Relaxed structures from a DFT study of HCOO adsorbed on Ru(0001) precovered with 1.9 (Cp) per nm²

They can include metastable forms and reference structures, such as a clean host or a free molecule. Learned potentials proposed many of the starting structures, and made any amorphous part.

A slab (C16H16O2Ru100), relaxed in rev-vdW-DF2 with the first 50 atoms held:
134
Lattice="13.5531 0 0 -6.7765 11.7373 0 0 0 22.5" pbc="T T F"
Ru 0 1.565 6
Ru 2.711 1.565 6
Ru 5.421 1.565 6
Ru 8.132 1.565 6
Ru 10.842 1.565 6
Ru -1.355 3.912 6
Ru 1.355 3.912 6
Ru 4.066 3.912 6
Ru 6.777 3.912 6
Ru 9.487 3.912 6
Ru -2.711 6.26 6
Ru 0 6.26 6
Ru 2.711 6.26 6
Ru 5.421 6.26 6
Ru 8.132 6.26 6
Ru -4.066 8.607 6
Ru -1.355 8.607 6
Ru 1.355 8.607 6
Ru 4.066 8.607 6
Ru 6.776 8.607 6
Ru -5.421 10.955 6
Ru -2.711 10.955 6
Ru 0 10.955 6
Ru 2.711 10.955 6
Ru 5.421 10.955 6
Ru 1.355 0.782 8.138
Ru 4.066 0.782 8.138
Ru 6.777 0.782 8.138
Ru 9.487 0.782 8.138
Ru 12.198 0.782 8.138
Ru 0 3.13 8.138
Ru 2.711 3.13 8.138
Ru 5.421 3.13 8.138
Ru 8.132 3.13 8.138
Ru 10.843 3.13 8.138
Ru -1.355 5.477 8.138
Ru 1.355 5.477 8.138
Ru 4.066 5.477 8.138
Ru 6.777 5.477 8.138
Ru 9.487 5.477 8.138
Ru -2.711 7.825 8.138
Ru 0 7.825 8.138
Ru 2.711 7.825 8.138
Ru 5.421 7.825 8.138
Ru 8.132 7.825 8.138
Ru -4.066 10.172 8.138
Ru -1.355 10.172 8.138
Ru 1.355 10.172 8.138
Ru 4.066 10.172 8.138
Ru 6.777 10.172 8.138
Ru 0.006 10.952 10.24
Ru -0.004 1.557 10.268
Ru 2.709 1.567 10.285
Ru 5.417 1.559 10.285
Ru 8.128 1.568 10.284
Ru 10.855 1.563 10.257
Ru -1.358 3.913 10.265
Ru 1.361 3.914 10.28
Ru 4.058 3.912 10.265
Ru 6.769 3.919 10.287
Ru 9.478 3.919 10.272
Ru -2.712 6.258 10.285
Ru -0.002 6.258 10.283
Ru 2.712 6.257 10.266
Ru 5.414 6.264 10.259
Ru 8.136 6.267 10.272
Ru -4.057 8.612 10.291
Ru -1.358 8.607 10.28
Ru 1.355 8.601 10.285
Ru 4.071 8.603 10.282
Ru 6.781 8.609 10.274
Ru -5.428 10.961 10.272
Ru -2.711 10.955 10.257
Ru 2.717 10.959 10.277
Ru 5.424 10.956 10.254
Ru 1.344 0.779 12.327
Ru 9.5 0.773 12.339
Ru 0.04 3.145 12.319
Ru 2.672 3.139 12.33
Ru 5.409 3.123 12.313
Ru 8.115 3.148 12.32
Ru -1.302 5.467 12.316
Ru 1.341 5.474 12.338
Ru 6.772 5.474 12.345
Ru 0.027 7.804 12.329
Ru 2.666 7.838 12.324
Ru 8.125 7.883 12.32
Ru 1.384 10.142 12.323
Ru -4.113 10.188 12.326
Ru -1.348 10.171 12.341
Ru 4.07 10.155 12.316
Ru 6.796 10.196 12.325
Ru 4.04 0.797 12.432
Ru 6.767 0.787 12.375
Ru 12.207 0.777 12.443
Ru 10.853 3.133 12.354
Ru 4.059 5.471 12.44
Ru 9.502 5.491 12.369
Ru -2.705 7.805 12.371
Ru 5.406 7.843 12.37
C 9.86 2.362 14.419
C 6.48 6.911 14.43
C -0.303 11.234 14.431
C 11.279 0.495 14.537
C 6.236 0.926 14.492
C 9.863 0.9 14.464
C 4.766 1.107 14.534
C 12.1 1.671 14.546
C 11.216 2.851 14.492
C 4.959 5.129 14.539
C 6.395 5.461 14.477
O 9.61 5.633 14.495
C 5.147 7.479 14.498
O -2.849 7.621 14.503
C -1.571 10.521 14.461
C -2.623 11.546 14.512
C 4.204 6.347 14.552
H 9 2.974 14.715
H 7.378 7.467 14.721
H 0.635 10.758 14.735
H -2.074 3.808 14.94
H -1.687 9.545 14.936
H -3.623 11.342 14.897
H 4.819 11.272 14.945
H 9.095 0.349 15.01
H 6.917 1.609 15.004
H -0.447 1.709 14.964
H 4.29 1.978 14.987
H 4.588 4.192 14.955
H 7.164 4.862 14.969
H 3.2 6.436 14.966
H 4.942 8.43 14.993
C -3.4 6.63 15.061
H -3.41 6.629 16.169

A slab (C16H16O2Ru100), relaxed in rev-vdW-DF2 with the first 50 atoms held:
134
Lattice="13.5531 0 0 -6.7765 11.7373 0 0 0 22.5" pbc="T T F"
Ru 0 1.565 6
Ru 2.711 1.565 6
Ru 5.421 1.565 6
Ru 8.132 1.565 6
Ru 10.842 1.565 6
Ru -1.355 3.912 6
Ru 1.355 3.912 6
Ru 4.066 3.912 6
Ru 6.777 3.912 6
Ru 9.487 3.912 6
Ru -2.711 6.26 6
Ru 0 6.26 6
Ru 2.711 6.26 6
Ru 5.421 6.26 6
Ru 8.132 6.26 6
Ru -4.066 8.607 6
Ru -1.355 8.607 6
Ru 1.355 8.607 6
Ru 4.066 8.607 6
Ru 6.776 8.607 6
Ru -5.421 10.955 6
Ru -2.711 10.955 6
Ru 0 10.955 6
Ru 2.711 10.955 6
Ru 5.421 10.955 6
Ru 1.355 0.782 8.138
Ru 4.066 0.782 8.138
Ru 6.777 0.782 8.138
Ru 9.487 0.782 8.138
Ru 12.198 0.782 8.138
Ru 0 3.13 8.138
Ru 2.711 3.13 8.138
Ru 5.421 3.13 8.138
Ru 8.132 3.13 8.138
Ru 10.843 3.13 8.138
Ru -1.355 5.477 8.138
Ru 1.355 5.477 8.138
Ru 4.066 5.477 8.138
Ru 6.777 5.477 8.138
Ru 9.487 5.477 8.138
Ru -2.711 7.825 8.138
Ru 0 7.825 8.138
Ru 2.711 7.825 8.138
Ru 5.421 7.825 8.138
Ru 8.132 7.825 8.138
Ru -4.066 10.172 8.138
Ru -1.355 10.172 8.138
Ru 1.355 10.172 8.138
Ru 4.066 10.172 8.138
Ru 6.777 10.172 8.138
Ru 9.492 3.91 10.237
Ru -0.003 1.566 10.28
Ru 2.706 1.56 10.275
Ru 5.423 1.566 10.286
Ru 8.129 1.568 10.281
Ru 10.834 1.564 10.288
Ru -1.35 3.919 10.28
Ru 1.359 3.911 10.253
Ru 4.059 3.916 10.269
Ru 6.774 3.913 10.262
Ru -2.712 6.266 10.276
Ru 0.009 6.264 10.26
Ru 2.705 6.257 10.275
Ru 5.419 6.26 10.287
Ru 8.125 6.258 10.28
Ru -4.066 8.61 10.28
Ru -1.369 8.613 10.258
Ru 1.349 8.607 10.268
Ru 4.065 8.608 10.285
Ru 6.774 8.612 10.271
Ru -5.417 10.959 10.26
Ru -2.715 10.954 10.274
Ru -0.005 10.952 10.273
Ru 2.708 10.951 10.296
Ru 5.411 10.955 10.272
Ru 4.108 0.794 12.325
Ru 6.755 0.755 12.325
Ru 12.195 0.834 12.319
Ru 0.012 3.121 12.319
Ru 2.74 3.134 12.325
Ru 5.38 3.131 12.326
Ru 8.121 3.128 12.345
Ru 10.881 3.114 12.324
Ru -1.344 5.471 12.338
Ru 4.059 5.476 12.329
Ru 2.738 7.817 12.314
Ru 5.398 7.809 12.324
Ru 8.141 7.82 12.314
Ru -2.712 7.864 12.32
Ru -1.346 10.195 12.333
Ru 1.304 10.168 12.313
Ru 6.774 10.16 12.346
Ru 1.375 0.8 12.367
Ru 9.481 0.764 12.37
Ru 1.372 5.469 12.432
Ru 6.755 5.487 12.44
Ru 9.481 5.482 12.355
Ru 0.002 7.841 12.399
Ru -4.061 10.169 12.444
Ru 4.04 10.165 12.38
C 9.158 4.034 14.416
C -6.528 11.546 14.433
C 1.571 0.405 14.497
O 9.588 0.609 14.498
C 7.844 3.424 14.474
C 6.869 4.526 14.53
C 0.437 5.109 14.519
C 9.03 5.484 14.476
C -0.968 5.552 14.46
C 7.58 5.772 14.535
C -0.933 7.016 14.457
C 0.436 7.467 14.524
C -4.977 9.794 14.546
C 7.135 10.103 14.485
O 3.9 10.351 14.507
C 1.29 6.261 14.551
C -4.243 11.027 14.559
H 12.891 0.349 14.713
H 10.064 3.49 14.708
H -1.779 7.631 14.778
H 7.678 2.453 14.942
H 0.727 4.131 14.906
H 5.861 4.401 14.929
H 6.368 9.479 14.948
H 1.759 1.356 14.997
H -1.745 5.006 15
H 9.758 6.104 15.006
H 2.294 6.264 14.976
H 7.178 6.69 14.967
H 0.733 8.405 14.994
H -4.591 8.859 14.954
H -3.241 11.137 14.973
C 3.354 11.35 15.062
H 3.351 11.354 16.171

A slab (C16H16O2Ru100), relaxed in rev-vdW-DF2 with the first 50 atoms held:
134
Lattice="13.5531 0 0 -6.7765 11.7373 0 0 0 22.5" pbc="T T F"
Ru 0 1.565 6
Ru 2.711 1.565 6
Ru 5.421 1.565 6
Ru 8.132 1.565 6
Ru 10.842 1.565 6
Ru -1.355 3.912 6
Ru 1.355 3.912 6
Ru 4.066 3.912 6
Ru 6.777 3.912 6
Ru 9.487 3.912 6
Ru -2.711 6.26 6
Ru 0 6.26 6
Ru 2.711 6.26 6
Ru 5.421 6.26 6
Ru 8.132 6.26 6
Ru -4.066 8.607 6
Ru -1.355 8.607 6
Ru 1.355 8.607 6
Ru 4.066 8.607 6
Ru 6.776 8.607 6
Ru -5.421 10.955 6
Ru -2.711 10.955 6
Ru 0 10.955 6
Ru 2.711 10.955 6
Ru 5.421 10.955 6
Ru 1.355 0.782 8.138
Ru 4.066 0.782 8.138
Ru 6.777 0.782 8.138
Ru 9.487 0.782 8.138
Ru 12.198 0.782 8.138
Ru 0 3.13 8.138
Ru 2.711 3.13 8.138
Ru 5.421 3.13 8.138
Ru 8.132 3.13 8.138
Ru 10.843 3.13 8.138
Ru -1.355 5.477 8.138
Ru 1.355 5.477 8.138
Ru 4.066 5.477 8.138
Ru 6.777 5.477 8.138
Ru 9.487 5.477 8.138
Ru -2.711 7.825 8.138
Ru 0 7.825 8.138
Ru 2.711 7.825 8.138
Ru 5.421 7.825 8.138
Ru 8.132 7.825 8.138
Ru -4.066 10.172 8.138
Ru -1.355 10.172 8.138
Ru 1.355 10.172 8.138
Ru 4.066 10.172 8.138
Ru 6.777 10.172 8.138
Ru 5.426 10.952 10.238
Ru -0.003 1.57 10.273
Ru 2.718 1.565 10.259
Ru 5.42 1.559 10.274
Ru 8.133 1.561 10.286
Ru 10.835 1.562 10.276
Ru -1.363 3.921 10.293
Ru 1.348 3.919 10.258
Ru 4.055 3.907 10.281
Ru 6.778 3.916 10.279
Ru 9.485 3.913 10.267
Ru -2.711 6.261 10.262
Ru 0.004 6.263 10.269
Ru 2.71 6.255 10.281
Ru 5.421 6.257 10.294
Ru 8.126 6.256 10.258
Ru -4.06 8.599 10.288
Ru -1.353 8.608 10.267
Ru 1.359 8.61 10.287
Ru 4.071 8.605 10.279
Ru 6.775 8.606 10.287
Ru -5.417 10.96 10.282
Ru -2.704 10.953 10.253
Ru -0.008 10.959 10.271
Ru 2.71 10.954 10.265
Ru 6.769 0.78 12.33
Ru 12.186 0.781 12.346
Ru 5.466 3.123 12.314
Ru 8.098 3.134 12.327
Ru 10.836 3.12 12.315
Ru -0.013 3.157 12.323
Ru 6.805 5.437 12.317
Ru 1.353 5.495 12.331
Ru 0.043 7.842 12.335
Ru 2.661 7.819 12.314
Ru 8.113 7.837 12.316
Ru -4.064 10.157 12.313
Ru -1.328 10.189 12.327
Ru 1.315 10.169 12.326
Ru 6.811 10.153 12.322
Ru 1.362 0.774 12.35
Ru 4.077 0.763 12.436
Ru 9.461 0.783 12.439
Ru 2.711 3.135 12.359
Ru -1.348 5.466 12.382
Ru 4.071 5.48 12.371
Ru 9.475 5.468 12.441
Ru -2.716 7.842 12.361
Ru 5.431 7.802 12.372
Ru 4.054 10.16 12.36
C 1.647 2.174 14.431
C 5.007 10.968 14.426
C 3.202 0.422 14.539
C 1.759 0.727 14.481
C 11.75 0.693 14.463
C 10.322 1.069 14.522
C 3.93 1.657 14.541
C 2.967 2.771 14.484
C 10.241 5.188 14.55
C -1.851 5.416 14.508
O 4.206 5.676 14.502
C 9.585 6.465 14.533
C -1.654 6.851 14.457
C -2.943 7.521 14.487
O 5.349 7.638 14.498
C 3.66 10.45 14.485
C 2.752 11.612 14.531
H 0.739 2.718 14.717
H 5.875 10.373 14.732
H -0.722 7.339 14.756
H 4.935 1.77 14.949
H 9.982 2.014 14.948
H 3.166 3.742 14.941
H 8.581 6.637 14.923
H 3.418 9.492 14.945
H 1.745 11.555 14.946
H 1.022 0.099 14.984
H 12.503 1.26 15.017
H 9.794 4.297 14.991
H -1.146 4.758 15.019
H -3.084 8.484 14.982
H -3.187 11.228 14.953
C 4.775 6.658 15.061
H 4.772 6.663 16.169

A slab (C16H16O2Ru100), relaxed in rev-vdW-DF2 with the first 50 atoms held:
134
Lattice="13.5531 0 0 -6.7765 11.7373 0 0 0 22.5" pbc="T T F"
Ru 0 1.565 6
Ru 2.711 1.565 6
Ru 5.421 1.565 6
Ru 8.132 1.565 6
Ru 10.842 1.565 6
Ru -1.355 3.912 6
Ru 1.355 3.912 6
Ru 4.066 3.912 6
Ru 6.777 3.912 6
Ru 9.487 3.912 6
Ru -2.711 6.26 6
Ru 0 6.26 6
Ru 2.711 6.26 6
Ru 5.421 6.26 6
Ru 8.132 6.26 6
Ru -4.066 8.607 6
Ru -1.355 8.607 6
Ru 1.355 8.607 6
Ru 4.066 8.607 6
Ru 6.776 8.607 6
Ru -5.421 10.955 6
Ru -2.711 10.955 6
Ru 0 10.955 6
Ru 2.711 10.955 6
Ru 5.421 10.955 6
Ru 1.355 0.782 8.138
Ru 4.066 0.782 8.138
Ru 6.777 0.782 8.138
Ru 9.487 0.782 8.138
Ru 12.198 0.782 8.138
Ru 0 3.13 8.138
Ru 2.711 3.13 8.138
Ru 5.421 3.13 8.138
Ru 8.132 3.13 8.138
Ru 10.843 3.13 8.138
Ru -1.355 5.477 8.138
Ru 1.355 5.477 8.138
Ru 4.066 5.477 8.138
Ru 6.777 5.477 8.138
Ru 9.487 5.477 8.138
Ru -2.711 7.825 8.138
Ru 0 7.825 8.138
Ru 2.711 7.825 8.138
Ru 5.421 7.825 8.138
Ru 8.132 7.825 8.138
Ru -4.066 10.172 8.138
Ru -1.355 10.172 8.138
Ru 1.355 10.172 8.138
Ru 4.066 10.172 8.138
Ru 6.777 10.172 8.138
Ru 5.424 10.954 10.24
Ru -0.002 1.569 10.271
Ru 2.718 1.563 10.259
Ru 5.421 1.559 10.274
Ru 8.134 1.561 10.286
Ru 10.834 1.563 10.271
Ru -1.362 3.921 10.293
Ru 1.348 3.919 10.258
Ru 4.056 3.907 10.281
Ru 6.778 3.916 10.279
Ru 9.484 3.914 10.267
Ru -2.71 6.26 10.262
Ru 0.004 6.262 10.269
Ru 2.71 6.256 10.281
Ru 5.421 6.257 10.294
Ru 8.125 6.256 10.257
Ru -4.061 8.599 10.288
Ru -1.353 8.607 10.267
Ru 1.359 8.61 10.287
Ru 4.071 8.605 10.281
Ru 6.774 8.607 10.288
Ru -5.418 10.96 10.283
Ru -2.705 10.954 10.255
Ru -0.007 10.958 10.272
Ru 2.711 10.955 10.267
Ru 6.77 0.778 12.331
Ru 12.186 0.781 12.341
Ru 2.71 3.135 12.35
Ru 5.467 3.121 12.315
Ru 8.099 3.133 12.327
Ru 10.838 3.119 12.315
Ru -0.017 3.153 12.323
Ru 6.803 5.434 12.317
Ru 1.351 5.493 12.331
Ru 0.043 7.839 12.334
Ru 2.661 7.817 12.315
Ru 8.112 7.836 12.317
Ru -4.065 10.156 12.313
Ru -1.33 10.188 12.327
Ru 1.316 10.168 12.326
Ru 6.807 10.154 12.322
Ru 1.363 0.773 12.357
Ru 4.077 0.763 12.436
Ru 9.462 0.781 12.437
Ru -1.349 5.465 12.389
Ru 4.071 5.478 12.37
Ru 9.473 5.467 12.437
Ru -2.714 7.841 12.357
Ru 5.432 7.799 12.372
Ru 4.055 10.155 12.374
C 1.617 2.128 14.431
C 4.948 10.873 14.44
C 3.249 0.446 14.546
C 11.775 0.602 14.456
C 1.793 0.69 14.492
C 10.372 1.057 14.513
C 3.92 1.713 14.535
C 2.912 2.784 14.475
C -1.881 5.388 14.516
O 4.198 5.671 14.501
C 9.59 6.501 14.526
C -1.638 6.813 14.463
C -2.906 7.524 14.483
O 5.345 7.63 14.499
C 3.576 10.438 14.499
C 2.731 11.649 14.533
C 10.204 5.204 14.552
H 0.688 2.636 14.715
H -0.693 7.274 14.765
H 5.779 10.235 14.758
H 4.924 1.874 14.93
H 10.088 2.028 14.923
H 3.07 3.759 14.938
H 8.587 6.706 14.905
H 3.269 9.491 14.944
H 1.08 0.026 14.982
H 12.549 1.125 15.024
H 9.727 4.33 14.997
H -1.196 4.702 15.019
H -3.019 8.491 14.979
H -3.099 11.276 14.973
H 1.727 11.654 14.959
C 4.767 6.652 15.061
H 4.761 6.658 16.169
